Relaxed surfaces of K2Pd2V2OS7 (P21)

Miller indices refer to the conventional cell with roughly a = 8.3 Å, b = 7.6 Å, c = 10.8 Å, beta = 103.2°. A slab's termination, or an adsorbate's site, needn't be the most stable one. Unless it was free, the lattice is the bulk crystal's, which may come from another functional.

A (10-1) slab (8 K, 4 O, 8 Pd, 28 S and 8 V atoms), relaxed in r2SCAN+rVV10+U with the first 23 atoms held:
56
Lattice="7.5501 0 0 0 12.1535 0 0 0 29.7592" pbc="T T F"
Pd 1.331 8.708 12.527
S 0.247 10.786 12.493
S 2.375 6.618 12.611
S 1.028 2.417 13.069
V 3.167 2.099 13.337
S 4.231 3.948 13.622
K 4.886 11.091 13.917
S 5.333 7.74 14.315
K 0.032 5.129 14.415
V 3.2 7.544 14.365
S 2.252 9.47 14.527
O 3.29 1.122 14.714
Pd 1.22 1.165 15.045
S 6.51 1.391 15.252
S 2.734 6.371 16.124
Pd 4.995 6.598 16.331
O 7.065 6.641 16.662
S 6.027 10.446 16.849
V 6.975 0.218 17.011
K 3.807 2.633 16.961
S 1.558 0.023 17.061
K 1.111 8.825 17.46
S 0.456 3.815 17.754
K 2.632 7.982 7.571
S 3.066 10.88 8.437
S 4.875 6.171 8.595
S 0.558 5.594 8.927
Pd 5.145 10.847 9.087
S 5.831 2.708 9.386
O 7.198 11.255 9.435
Pd 6.658 7.453 9.542
V 6.22 4.803 9.602
K 1.34 1.069 9.933
S 1.097 8.434 10.225
S 5.181 9.059 10.438
V 7.189 10.039 10.57
S 4.056 1.088 11.639
Pd 5.094 3.188 11.583
S 6.071 5.295 11.671
V 6.966 5.663 18.066
S 4.812 5.341 18.281
S 6.263 1.162 18.781
Pd 5.02 11.367 18.82
S 3.828 9.346 18.913
S 2.166 2.126 19.379
Pd 1.217 4.152 19.919
S 0.283 6.369 19.929
S 5.113 3.393 20.77
S 4.14 0.106 20.99
V 3.739 10.021 21.003
V 3.31 2.475 21.121
K 4.173 6.6 21.196
K 7.09 11.123 21.486
S 1.958 9.263 21.828
O 5.01 9.34 21.753
S 2.069 3.94 22.136

A (001) slab (4 K, 2 O, 4 Pd, 14 S and 4 V atoms), relaxed in r2SCAN+rVV10+U with the first 6 atoms held:
28
Lattice="7.5501 0 0 0 8.3599 0 0 0 25.2124" pbc="T T F"
S 6.027 1.427 11.607
S 4.022 3.846 11.745
K 4.886 6.92 12.498
K 1.111 2.759 12.714
S 0.247 5.833 13.467
S 2.252 8.252 13.605
K 3.911 7.957 8.099
S 6.278 1.777 8.195
S 4.124 4.106 8.277
S 6.538 6.925 9.679
V 7.028 0.661 9.863
S 0.998 4.5 9.894
S 1.615 0.778 10.044
Pd 5.129 2.81 9.955
V 3.129 4.83 10.039
Pd 1.236 6.825 10.027
O 3.295 6.516 10.207
O 7.07 3.164 15.005
S 5.39 0.541 15.168
Pd 5.011 2.854 15.186
V 6.904 4.849 15.173
V 3.253 0.659 15.349
S 4.773 5.18 15.318
Pd 1.354 6.869 15.257
S 2.763 2.754 15.533
S 0.349 5.573 16.935
S 2.503 7.903 17.017
K 0.136 1.722 17.114

A (10-1) slab (16 K, 8 O, 16 Pd, 56 S and 16 V atoms), relaxed in r2SCAN+rVV10+U with the first 50 atoms held:
112
Lattice="0 12.1535 0 -15.1002 0 0 0 0 30.09" pbc="T T F"
Pd -13.769 8.708 12.32
Pd -6.219 8.708 12.32
S -14.853 10.786 12.286
S -7.303 10.786 12.286
S -12.725 6.618 12.404
S -5.175 6.618 12.404
S -14.072 2.417 12.862
S -6.522 2.417 12.862
V -11.933 2.099 13.13
V -4.383 2.099 13.13
S -10.869 3.948 13.415
S -3.319 3.948 13.415
K -10.214 11.091 13.709
K -2.664 11.091 13.709
S -9.767 7.74 14.108
S -2.217 7.74 14.108
K -15.068 5.129 14.208
K -7.518 5.129 14.208
V -11.9 7.544 14.158
V -4.35 7.544 14.158
S -12.848 9.47 14.32
S -5.298 9.47 14.32
O -11.811 1.122 14.507
O -4.261 1.122 14.507
Pd -13.881 1.165 14.838
Pd -6.33 1.165 14.838
S -8.591 1.391 15.045
S -1.041 1.391 15.045
S -12.366 6.371 15.917
S -4.816 6.371 15.917
Pd -10.106 6.598 16.124
Pd -2.555 6.598 16.124
O -8.036 6.641 16.455
O -0.485 6.641 16.455
S -9.073 10.446 16.642
S -1.523 10.446 16.642
V -8.125 0.218 16.804
V -0.575 0.218 16.804
K -11.293 2.633 16.754
K -3.743 2.633 16.754
S -13.542 0.023 16.854
S -5.992 0.023 16.854
K -13.989 8.825 17.253
K -6.439 8.825 17.253
S -14.644 3.815 17.547
S -7.094 3.815 17.547
V -8.158 5.664 17.832
V -0.608 5.664 17.832
S -10.297 5.346 18.1
S -2.747 5.346 18.1
S -1.06 5.124 7.863
S -12.262 10.056 8.534
S -9.37 4.166 8.981
K -12.043 6.87 9.141
Pd -10.199 10.431 9.058
O -0.254 10.984 9.182
O -8.121 10.823 9.262
Pd -2.163 11.805 9.369
V -0.405 4.033 9.499
S -1.244 1.969 9.617
S -13.405 3.954 9.583
S -4.266 0.454 9.737
K -13.449 0.648 9.673
K -3.249 6.649 9.673
K -7.709 1.281 9.967
V -7.993 5.484 10.038
S -7.077 7.839 10.194
S -6.243 4.421 10.296
S -14.799 7.934 10.346
S -2.72 9.786 10.382
V -0.519 9.917 10.454
V -8.18 9.776 10.562
S -10.266 9.266 10.96
Pd -10.126 3.762 11.235
S -10.874 1.444 11.312
S -1.185 5.018 11.319
S -3.411 0.959 11.511
Pd -2.305 2.963 11.508
S -9.128 5.754 11.797
S -8.993 1.132 18.546
S -1.398 1.215 18.509
S -11.012 9.064 18.576
Pd -10.092 11.217 18.595
Pd -2.483 11.332 18.673
S -3.581 9.254 18.758
S -5.354 2.051 19.18
S -12.433 2.74 19.611
Pd -13.787 4.649 19.586
Pd -6.345 4.052 19.723
S -7.137 6.34 19.663
S -0.081 6.57 19.761
S -6.545 10.679 20.047
S -14.143 9.922 20.089
V -11.961 9.913 20.33
V -4.445 10.25 20.473
S -11.177 11.925 20.575
S -2.457 3.393 20.666
Pd -13.439 7.715 20.721
S -3.313 0.027 20.806
K -14.514 0.73 20.832
V -4.225 2.37 20.938
K -3.873 6.576 20.894
V -11.623 3.835 21.28
K -9.731 7.173 21.291
S -12.739 5.644 21.54
O -11.769 8.837 21.585
K -8.275 0.782 21.706
S -9.609 3.788 21.803
O -4.369 9.195 21.765
S -5.586 3.715 21.978
Pd -6.455 9.538 21.966
S -8.528 9.844 22.507

A (012) slab (12 K, 6 O, 12 Pd, 42 S and 12 V atoms), relaxed in r2SCAN+rVV10+U with the first 50 atoms held:
84
Lattice="8.3599 0 0 -2.3469 18.4273 0 0 0 31.1809" pbc="T T F"
K -0.623 9.382 12.107
S 4.462 12.87 12.247
S 1.427 15.943 12.189
K -1.44 17.388 12.265
Pd -1.562 12.776 12.447
Pd 0.877 3.455 12.488
S 0.755 12.496 12.637
S 4.184 9.326 12.768
S -0.518 5.127 13.352
S 5.16 2.449 13.498
K 4.289 5.767 13.526
V 3.051 1.982 13.642
V 4.852 11.199 13.591
S 1.681 7.691 13.779
O 6.532 11.195 13.798
Pd 5.228 0.425 14.548
S 7.564 0.645 14.529
S 1.985 3.616 14.54
Pd 2.789 9.564 14.635
K 2.759 14.418 14.606
S 2.911 0.151 14.746
S 5.833 15.558 14.727
S 6.866 8.27 15.234
S 3.846 11.478 15.48
V 0.615 7.974 15.623
O 3.147 17.041 15.57
V 4.827 17.237 15.637
S -0.108 13.994 15.99
K 7.737 3.195 16.435
S 1.427 9.756 16.516
S 4.462 6.683 16.574
K 6.92 11.201 16.593
Pd 6.798 6.59 16.774
Pd -1.469 15.695 16.815
S 0.755 6.309 16.965
S 4.184 3.139 17.096
S 5.495 17.367 17.679
S 2.813 14.689 17.825
V 4.852 5.013 17.918
K 1.942 18.007 17.853
V 0.704 14.222 17.97
S 1.681 1.504 18.107
O 6.532 5.009 18.126
K 2.759 8.231 18.933
Pd 2.881 12.666 18.875
S 5.218 12.886 18.856
S -0.362 15.857 18.868
Pd 2.789 3.377 18.963
S 5.833 9.371 19.055
S 0.564 12.391 19.074
S 6.855 0.868 8.094
S 3.977 15.87 8.316
K 0.028 16.402 8.266
V 4.862 17.61 9.328
S 1.734 13.904 9.463
O -1.887 17.416 9.594
K 5.107 2.325 10.24
S -0.07 3.461 10.346
S 7.455 6.901 10.288
Pd 2.767 15.854 10.294
S -1.473 14.432 10.878
S 3.787 17.757 11.243
O 5.504 4.722 11.304
V 7.105 5.072 11.286
V 0.63 14.155 11.28
S 2.245 1.754 11.661
Pd -1.861 17.44 19.811
S 3.921 5.273 19.888
O 3.175 10.861 19.919
V 4.864 11.067 19.976
V 1.204 1.476 20.236
S -0.402 7.539 20.18
S 7.496 0.928 20.412
K 7.033 4.382 20.707
S 1.991 3.263 21.193
Pd 6.792 9.3 21.173
S -0.176 18.287 21.249
Pd 2.132 5.55 21.517
S 2.576 7.856 22.023
K 1.578 11.164 21.954
S 5.606 11.161 21.995
V 0.439 7.574 22.157
S 0.338 5.608 23.044
S -0.556 9.104 23.276

A (012) slab (12 K, 6 O, 12 Pd, 42 S and 12 V atoms), relaxed in r2SCAN+rVV10+U with the first 50 atoms held:
84
Lattice="8.3599 0 0 -2.3469 18.4273 0 0 0 31.1809" pbc="T T F"
K -0.623 9.382 12.107
S 4.462 12.87 12.247
S 1.427 15.943 12.189
K -1.44 17.388 12.265
Pd -1.562 12.776 12.447
Pd 0.877 3.455 12.488
S 0.755 12.496 12.637
S 4.184 9.326 12.768
S -0.518 5.127 13.352
S 5.16 2.449 13.498
K 4.289 5.767 13.526
V 3.051 1.982 13.642
V 4.852 11.199 13.591
S 1.681 7.691 13.779
O 6.532 11.195 13.798
Pd 5.228 0.425 14.548
S 7.564 0.645 14.529
S 1.985 3.616 14.54
Pd 2.789 9.564 14.635
K 2.759 14.418 14.606
S 2.911 0.151 14.746
S 5.833 15.558 14.727
S 6.866 8.27 15.234
S 3.846 11.478 15.48
V 0.615 7.974 15.623
O 3.147 17.041 15.57
V 4.827 17.237 15.637
S -0.108 13.994 15.99
K 7.737 3.195 16.435
S 1.427 9.756 16.516
S 4.462 6.683 16.574
K 6.92 11.201 16.593
Pd 6.798 6.59 16.774
Pd -1.469 15.695 16.815
S 0.755 6.309 16.965
S 4.184 3.139 17.096
S 5.495 17.367 17.679
S 2.813 14.689 17.825
V 4.852 5.013 17.918
K 1.942 18.007 17.853
V 0.704 14.222 17.97
S 1.681 1.504 18.107
O 6.532 5.009 18.126
K 2.759 8.231 18.933
Pd 2.881 12.666 18.875
S 5.218 12.886 18.856
S -0.362 15.857 18.868
Pd 2.789 3.377 18.963
S 5.833 9.371 19.055
S 0.564 12.391 19.074
S 6.808 0.791 8.032
S 4.001 15.801 8.334
K 0.09 16.458 8.275
V 4.862 17.576 9.306
S 1.726 13.893 9.465
O -1.883 17.412 9.571
K 5.136 2.307 10.234
S 7.448 6.904 10.3
Pd 2.776 15.827 10.302
S -0.096 3.44 10.355
S -1.475 14.432 10.879
S 3.794 17.744 11.226
O 5.5 4.719 11.309
V 7.102 5.066 11.286
V 0.626 14.155 11.281
S 2.247 1.758 11.659
Pd -1.864 17.439 19.811
S 3.921 5.274 19.888
O 3.176 10.861 19.919
V 4.864 11.067 19.977
V 1.205 1.475 20.237
S -0.405 7.534 20.181
S 7.496 0.929 20.411
K 7.029 4.38 20.708
S 1.995 3.261 21.194
Pd 6.789 9.295 21.174
S -0.177 18.285 21.249
Pd 2.131 5.547 21.518
S 2.571 7.855 22.024
K 1.571 11.154 21.951
S 5.606 11.158 21.996
V 0.435 7.568 22.158
S 0.337 5.602 23.044
S -0.561 9.096 23.279

A (100) slab (8 K, 4 O, 8 Pd, 28 S and 8 V atoms), relaxed in r2SCAN+rVV10+U with the first 20 atoms held:
56
Lattice="7.5501 0 0 0 10.8193 0 0 0 30.7918" pbc="T T F"
Pd 5.106 0.359 12.819
K 1.111 8.48 13.389
K 0.032 3.697 13.614
S 4.231 2.289 13.82
S 2.734 5.765 14.047
Pd 4.995 6.072 14.048
S 4.022 9.661 14.239
O 7.065 6.326 14.265
S 1.028 0.783 14.439
V 3.167 0.727 14.851
V 6.943 6.526 15.941
S 4.803 6.471 16.353
O 3.29 0.928 16.527
S 0.247 8.412 16.553
Pd 1.22 1.182 16.743
S 6.51 1.489 16.745
S 0.456 4.965 16.972
K 3.807 3.557 17.178
K 4.886 9.593 17.403
Pd 1.331 6.894 17.973
S 4.74 5.011 7.68
V 6.794 5.08 7.876
O 3.282 10.378 8.383
S 0.033 6.881 8.641
S 6.75 10.615 8.59
S 0.172 3.44 8.823
Pd 1.493 10.49 8.835
K 4.105 1.936 8.986
K 4.578 8.256 9.024
Pd 1.236 5.263 9.826
V 7.038 0.028 10.699
S 2.283 7.095 10.822
S 1.641 0.003 11.043
S 2.342 3.688 11.175
S 6.182 1.876 11.406
S 5.327 5.606 11.778
S 6.026 9.285 11.793
V 3.203 5.505 11.946
V 6.978 1.749 18.846
S 1.552 1.648 19.014
S 2.251 8.788 18.999
S 2.407 5.377 19.386
S 6.117 3.566 19.617
S 5.416 7.251 19.749
S 6.058 0.159 19.97
V 3.263 7.226 20.093
Pd 5.011 1.991 20.966
K 0.33 5.317 21.806
K 0.803 9.817 21.768
S 3.947 3.814 21.969
Pd 5.268 7.583 21.957
S 3.808 0.372 22.151
S 2.975 7.458 22.202
O 7.057 7.695 22.409
V 3.019 2.174 22.916
S 0.965 2.243 23.112
